Relaxed structures: P-4m2 CdZnTe2(001) [zincblende (100)] on Pm-3m BaSnO3(100)

4 cells of CdZnTe2(001) on 5 of BaSnO3(100), with [010] along [012]; the film is strained by +4.0% and +4.0% in the plane and −5.1% along its normal. The learned potential PET-MAD placed the film on the substrate, for up to three pairs of terminations. DFT then relaxed up to 6 Å on each side of the interface, with the rest of the substrate held and the rest of the film rigid, and the same atoms of each slab alone.

The interface (25 Ba, 16 Cd, 75 O, 25 Sn, 32 Te and 16 Zn atoms), relaxed in r2SCAN+rVV10:
189
Lattice="4.1233 8.2465 0 -8.2465 4.1233 0 0 0 56" pbc="T T F"
O -2.065 2.06 6.603
O -6.188 6.183 6.603
O -2.065 6.183 6.603
O 2.059 6.183 6.603
O -2.065 10.307 6.603
Ba -8.245 4.122 6.727
Ba -4.122 4.122 6.727
Ba 0.001 4.122 6.727
Ba -4.122 8.245 6.727
Ba 0.001 8.245 6.727
Sn -2.063 2.059 8.642
Sn -6.186 6.183 8.642
Sn -2.063 6.183 8.642
Sn 2.061 6.183 8.642
Sn -2.063 10.306 8.642
O 0 2.06 8.663
O -6.184 4.122 8.663
O -2.061 4.122 8.663
O -4.123 6.183 8.663
O 0 6.183 8.663
O -6.184 8.245 8.663
O -2.061 8.245 8.663
O 2.062 8.245 8.663
O -4.123 10.307 8.663
O 0 10.307 8.663
O -2.063 2.062 10.713
Ba -4.126 4.12 10.742
Ba -0.003 4.12 10.742
O -6.186 6.185 10.713
O -2.063 6.185 10.713
O 2.061 6.185 10.713
Ba -4.126 8.244 10.742
Ba -0.002 8.244 10.742
Ba 4.121 8.244 10.742
O -2.063 10.309 10.713
O -4.123 2.062 12.776
Sn -2.062 2.062 12.776
O 0 2.062 12.776
O -6.185 4.123 12.776
O -2.062 4.123 12.776
O 2.062 4.123 12.776
Sn -6.185 6.185 12.776
O -4.123 6.185 12.776
Sn -2.062 6.185 12.776
O 0 6.185 12.776
Sn 2.062 6.185 12.776
O -2.062 8.247 12.776
O 2.062 8.246 12.776
O -4.123 10.308 12.776
Sn -2.062 10.308 12.776
Ba 0 0 14.837
O -2.062 2.062 14.837
Ba -4.123 4.123 14.837
Ba 0 4.123 14.837
O -6.185 6.185 14.837
O -2.062 6.185 14.837
O 2.062 6.185 14.837
Ba -4.123 8.246 14.837
Ba 0 8.246 14.837
O -2.062 10.308 14.837
O -4.123 2.062 16.899
Sn -2.062 2.062 16.899
O 0 2.062 16.899
O -6.185 4.123 16.899
O -2.062 4.123 16.899
O 2.062 4.123 16.899
Sn -6.185 6.185 16.899
O -4.123 6.185 16.899
Sn -2.062 6.185 16.899
O 0 6.185 16.899
Sn 2.062 6.185 16.899
O -2.062 8.247 16.899
O 2.062 8.246 16.899
O -4.123 10.308 16.899
Sn -2.062 10.308 16.899
Ba 0 0 18.961
O -2.062 2.062 18.961
Ba -4.123 4.123 18.961
Ba 0 4.123 18.961
O -6.185 6.185 18.961
O -2.062 6.185 18.961
O 2.062 6.185 18.961
Ba -4.123 8.246 18.961
Ba 0 8.246 18.961
O -2.062 10.308 18.961
O -0.004 2.029 20.982
Sn -2.053 2.062 21.036
O -2.052 4.117 20.998
O 2.058 4.128 20.964
Sn -6.189 6.188 21.003
O -4.127 6.191 21.007
Sn -2.062 6.182 20.999
O 0.002 6.189 21.015
Sn 2.059 6.184 21.026
O -2.067 8.252 21.009
O -4.123 10.338 20.997
Sn -2.063 10.31 21.037
O -4.119 2.059 21.059
O -6.155 4.12 21.051
O 2.036 8.25 21.077
Ba 0.005 4.131 23.042
O -2.064 6.15 23.032
O -6.281 6.294 23.038
Ba -4.118 8.263 23.001
O -1.956 2.172 23.142
Ba -4.121 4.096 23.061
O 2.143 6.071 23.097
Ba -0.021 8.262 23.086
O -2.149 10.255 23.139
Ba -4.129 12.35 23.081
O -4.099 6.13 24.848
O -4.119 2.065 24.941
O -6.255 4.191 24.911
O -0.035 6.193 24.865
O 2.117 8.218 24.884
Sn -6.122 6.174 25.056
Sn -2.069 6.179 25.056
Sn -2.117 1.972 25.206
Sn 2.001 6.222 25.172
Sn -2.008 10.422 25.239
O 0.118 2.373 25.331
O -5.895 8.217 25.29
O -2.275 8.211 25.264
O -1.896 4.17 25.428
O -4.161 10.192 25.374
Zn -4.062 8.401 26.275
Zn -0.326 3.809 26.68
Te 0.807 5.715 27.949
Te -1.617 1.797 28.009
Te -4.153 6.623 28.101
Te -2.177 10.553 28.067
Cd -7.863 4.295 29.281
Cd -3.912 2.416 29.516
Cd -1.665 6.484 29.457
Cd -5.697 8.378 29.689
Te -6.923 6.289 31.148
Te -2.708 4.372 31.161
Te -0.644 8.466 31.174
Te -4.768 10.562 31.177
Zn -0.684 3.269 32.55
Zn -4.807 5.331 32.55
Zn 1.378 7.392 32.55
Zn -2.745 9.454 32.55
Te -1.714 1.207 33.938
Te -5.838 3.269 33.938
Te 0.347 5.331 33.938
Te -3.776 7.392 33.938
Cd -3.776 2.238 35.577
Cd -7.899 4.3 35.577
Cd -1.714 6.361 35.577
Cd -5.838 8.423 35.577
Te -2.745 4.3 37.215
Te -6.869 6.361 37.215
Te -0.684 8.423 37.215
Te -4.807 10.485 37.215
Zn -0.684 3.269 38.603
Zn -4.807 5.331 38.603
Zn 1.378 7.392 38.603
Zn -2.745 9.454 38.603
Te -1.714 1.207 39.991
Te -5.838 3.269 39.991
Te 0.347 5.331 39.991
Te -3.776 7.392 39.991
Cd -3.776 2.238 41.629
Cd -7.899 4.3 41.629
Cd -1.714 6.361 41.629
Cd -5.838 8.423 41.629
Te -2.745 4.3 43.268
Te -6.869 6.361 43.268
Te -0.684 8.423 43.268
Te -4.807 10.485 43.268
Zn -0.684 3.269 44.656
Zn -4.807 5.331 44.656
Zn 1.378 7.392 44.656
Zn -2.745 9.454 44.656
Te -1.714 1.206 46.034
Te -5.838 3.274 46.033
Te 0.347 5.335 46.033
Te -3.776 7.391 46.034
Cd -3.773 2.243 47.687
Cd -7.898 4.3 47.692
Cd -1.713 6.362 47.692
Cd -5.835 8.428 47.687
Te -2.619 4.238 49.391
Zn -4.815 5.332 49.37
Te -7.006 6.435 49.386
Zn 1.37 7.394 49.37
Te -0.821 8.497 49.386
Te -4.68 10.422 49.391

The strained slab of P-4m2 CdZnTe2(001) [zincblende (100)] alone (16 Cd, 32 Te and 16 Zn atoms), relaxed in r2SCAN+rVV10:
64
Lattice="4.1233 8.2465 0 -8.2465 4.1233 0 0 0 35.84" pbc="T T F"
Te -1.788 1.111 7.129
Te -5.781 3.439 7.131
Te 0.404 5.502 7.133
Te -3.851 7.295 7.131
Zn -0.693 3.307 7.155
Zn -2.753 9.49 7.158
Cd -3.79 2.263 8.829
Cd -7.912 4.326 8.832
Cd -1.728 6.387 8.832
Cd -5.852 8.448 8.829
Te -2.758 4.325 10.486
Te -6.886 6.391 10.489
Te -0.701 8.452 10.487
Te -4.819 10.508 10.485
Zn -0.699 3.295 11.87
Zn -4.822 5.357 11.87
Zn 1.363 7.418 11.87
Zn -2.76 9.48 11.87
Te -1.73 1.234 13.257
Te -5.853 3.295 13.257
Te 0.332 5.357 13.257
Te -3.791 7.418 13.257
Cd -3.791 2.264 14.896
Cd -7.914 4.326 14.896
Cd -1.73 6.388 14.896
Cd -5.853 8.449 14.896
Te -2.76 4.326 16.535
Te -6.884 6.388 16.535
Te -0.699 8.449 16.535
Te -4.822 10.511 16.535
Zn -0.699 3.295 17.922
Zn -4.822 5.357 17.922
Zn 1.363 7.418 17.922
Zn -2.76 9.48 17.922
Te -1.73 1.234 19.31
Te -5.853 3.295 19.31
Te 0.332 5.357 19.31
Te -3.791 7.418 19.31
Cd -3.791 2.264 20.949
Cd -7.914 4.326 20.949
Cd -1.73 6.388 20.949
Cd -5.853 8.449 20.949
Te -2.76 4.326 22.587
Te -6.884 6.388 22.587
Te -0.699 8.449 22.587
Te -4.822 10.511 22.587
Zn -0.699 3.295 23.975
Zn -4.822 5.357 23.975
Zn 1.363 7.418 23.975
Zn -2.76 9.48 23.975
Te -1.729 1.232 25.353
Te -5.853 3.3 25.353
Te 0.332 5.362 25.353
Te -3.791 7.417 25.353
Cd -3.788 2.269 27.007
Cd -7.913 4.326 27.012
Cd -1.728 6.388 27.012
Cd -5.85 8.454 27.007
Te -2.634 4.264 28.711
Zn -4.83 5.359 28.69
Te -7.021 6.462 28.706
Zn 1.355 7.42 28.69
Te -0.836 8.523 28.706
Te -4.696 10.449 28.711

The interface (25 Ba, 16 Cd, 75 O, 25 Sn, 32 Te and 16 Zn atoms), relaxed in r2SCAN+rVV10:
189
Lattice="4.1233 8.2465 0 -8.2465 4.1233 0 0 0 57.6" pbc="T T F"
Sn -2.063 2.06 7.272
O -0.001 2.059 7.254
O -6.182 4.122 7.254
O -2.059 4.122 7.254
Sn -6.187 6.184 7.272
O -4.124 6.182 7.254
Sn -2.063 6.184 7.272
O -0.001 6.182 7.254
Sn 2.06 6.184 7.272
O -6.182 8.245 7.254
O -2.059 8.245 7.254
O 2.064 8.245 7.254
O -4.124 10.306 7.254
Sn -2.063 10.307 7.272
O -0.001 10.306 7.254
Ba -4.125 4.12 9.245
Ba -0.002 4.12 9.245
Ba -4.125 8.243 9.245
Ba -0.002 8.243 9.245
Ba 4.122 8.243 9.245
O -2.062 2.061 9.299
O -6.185 6.184 9.299
O -2.062 6.184 9.299
O 2.062 6.184 9.299
O -2.062 10.307 9.299
O -4.123 2.061 11.355
Sn -2.061 2.06 11.361
O 0.001 2.061 11.355
O -6.183 4.122 11.355
O -2.059 4.122 11.355
Sn -6.184 6.183 11.361
O -4.123 6.184 11.355
Sn -2.061 6.183 11.361
O 0.001 6.184 11.355
Sn 2.062 6.183 11.361
O -6.183 8.245 11.355
O -2.059 8.245 11.355
O 2.064 8.245 11.355
O -4.122 10.308 11.355
Sn -2.061 10.306 11.361
Ba 0 0 13.415
O -2.062 2.062 13.415
Ba -4.123 4.123 13.415
Ba 0 4.123 13.415
O -6.185 6.185 13.415
O -2.062 6.185 13.415
O 2.062 6.185 13.415
Ba -4.123 8.246 13.415
Ba 0 8.246 13.415
O -2.062 10.308 13.415
O -4.123 2.062 15.477
Sn -2.062 2.062 15.477
O 0 2.062 15.477
O -6.185 4.123 15.477
O -2.062 4.123 15.477
O 2.062 4.123 15.477
Sn -6.185 6.185 15.477
O -4.123 6.185 15.477
Sn -2.062 6.185 15.477
O 0 6.185 15.477
Sn 2.062 6.185 15.477
O -2.062 8.247 15.477
O 2.062 8.246 15.477
O -4.123 10.308 15.477
Sn -2.062 10.308 15.477
Ba 0 0 17.538
O -2.062 2.062 17.538
Ba -4.123 4.123 17.538
Ba 0 4.123 17.538
O -6.185 6.185 17.538
O -2.062 6.185 17.538
O 2.062 6.185 17.538
Ba -4.123 8.246 17.538
Ba 0 8.246 17.538
O -2.062 10.308 17.538
O -4.123 2.062 19.6
Sn -2.062 2.062 19.6
O 0 2.062 19.6
O -6.185 4.123 19.6
O -2.062 4.123 19.6
O 2.062 4.123 19.6
Sn -6.185 6.185 19.6
O -4.123 6.185 19.6
Sn -2.062 6.185 19.6
O 0 6.185 19.6
Sn 2.062 6.185 19.6
O -2.062 8.247 19.6
O 2.062 8.246 19.6
O -4.123 10.308 19.6
Sn -2.062 10.308 19.6
Ba -4.121 4.111 21.643
Ba 0 4.124 21.648
O -2.014 6.147 21.648
O -6.232 6.224 21.648
Ba 0.011 8.247 21.644
Ba 4.112 8.247 21.644
Ba -4.125 8.26 21.643
O -2.062 2.03 21.675
O 2.062 6.217 21.675
O -2.061 10.309 21.651
O -6.193 4.119 23.613
O -4.123 6.186 23.606
O -2.053 8.252 23.612
O -4.095 2.064 23.744
O -2.069 4.104 23.746
O 2.07 4.145 23.747
Sn -6.19 6.198 23.689
Sn -2.056 6.174 23.689
O -4.151 10.307 23.743
Sn -2.061 10.309 23.712
Sn -2.07 2.064 23.771
O -0.035 2.079 23.755
O 0.035 6.169 23.756
Sn 2.071 6.184 23.771
O 2.062 8.248 23.862
Ba -8.124 4.148 25.678
Ba 0.001 4.125 25.741
Ba -4.233 4.234 25.673
O -6.137 6.105 25.675
O -2.11 6.267 25.675
Ba -4.013 8.139 25.673
Ba -0.123 8.224 25.679
O -2.062 10.308 25.712
O -2.04 2.119 25.955
O 2.043 6.132 25.954
Zn -2.499 2.432 27.797
Zn 2.502 5.824 27.798
Te -2.067 4.878 28.726
Te -6.175 7.502 28.728
Te -0.017 9.078 28.987
Te -4.109 11.554 28.987
Cd -4.12 6.192 30.328
Cd 0.002 4.13 30.505
Cd -2.062 10.317 30.535
Cd 2.06 8.255 30.698
Te -5.147 4.182 32.101
Te -3.097 8.204 32.1
Te -1.002 2.107 32.203
Te 1.004 6.154 32.203
Zn -3.091 3.1 33.536
Zn -7.215 5.162 33.536
Zn -1.03 7.223 33.536
Zn -5.153 9.285 33.536
Te -2.061 5.162 34.924
Te -6.184 7.223 34.924
Te 0.001 9.285 34.924
Te -4.122 11.347 34.924
Cd 0.001 4.131 36.562
Cd -4.122 6.193 36.562
Cd 2.063 8.254 36.562
Cd -2.061 10.316 36.562
Te -1.03 2.069 38.201
Te -5.153 4.131 38.201
Te 1.032 6.193 38.201
Te -3.092 8.254 38.201
Zn -3.091 3.1 39.589
Zn -7.215 5.162 39.589
Zn -1.03 7.223 39.589
Zn -5.153 9.285 39.589
Te -2.061 5.162 40.977
Te -6.184 7.223 40.977
Te 0.001 9.285 40.977
Te -4.122 11.347 40.977
Cd 0.001 4.131 42.615
Cd -4.122 6.193 42.615
Cd 2.063 8.254 42.615
Cd -2.061 10.316 42.615
Te -1.03 2.069 44.254
Te -5.153 4.131 44.254
Te 1.032 6.193 44.254
Te -3.092 8.254 44.254
Zn -3.091 3.1 45.642
Zn -7.215 5.162 45.642
Zn -1.03 7.223 45.642
Zn -5.153 9.285 45.642
Te -2.061 5.167 47.019
Te -6.184 7.222 47.02
Te 0.001 9.284 47.02
Te -4.122 11.351 47.019
Cd 0.004 4.136 48.673
Cd -4.121 6.193 48.678
Cd 2.064 8.254 48.678
Cd -2.058 10.321 48.673
Te -1.167 2.143 50.372
Te -5.027 4.069 50.377
Zn -7.223 5.163 50.356
Te 1.158 6.13 50.377
Zn -1.038 7.225 50.356
Te -3.229 8.328 50.372
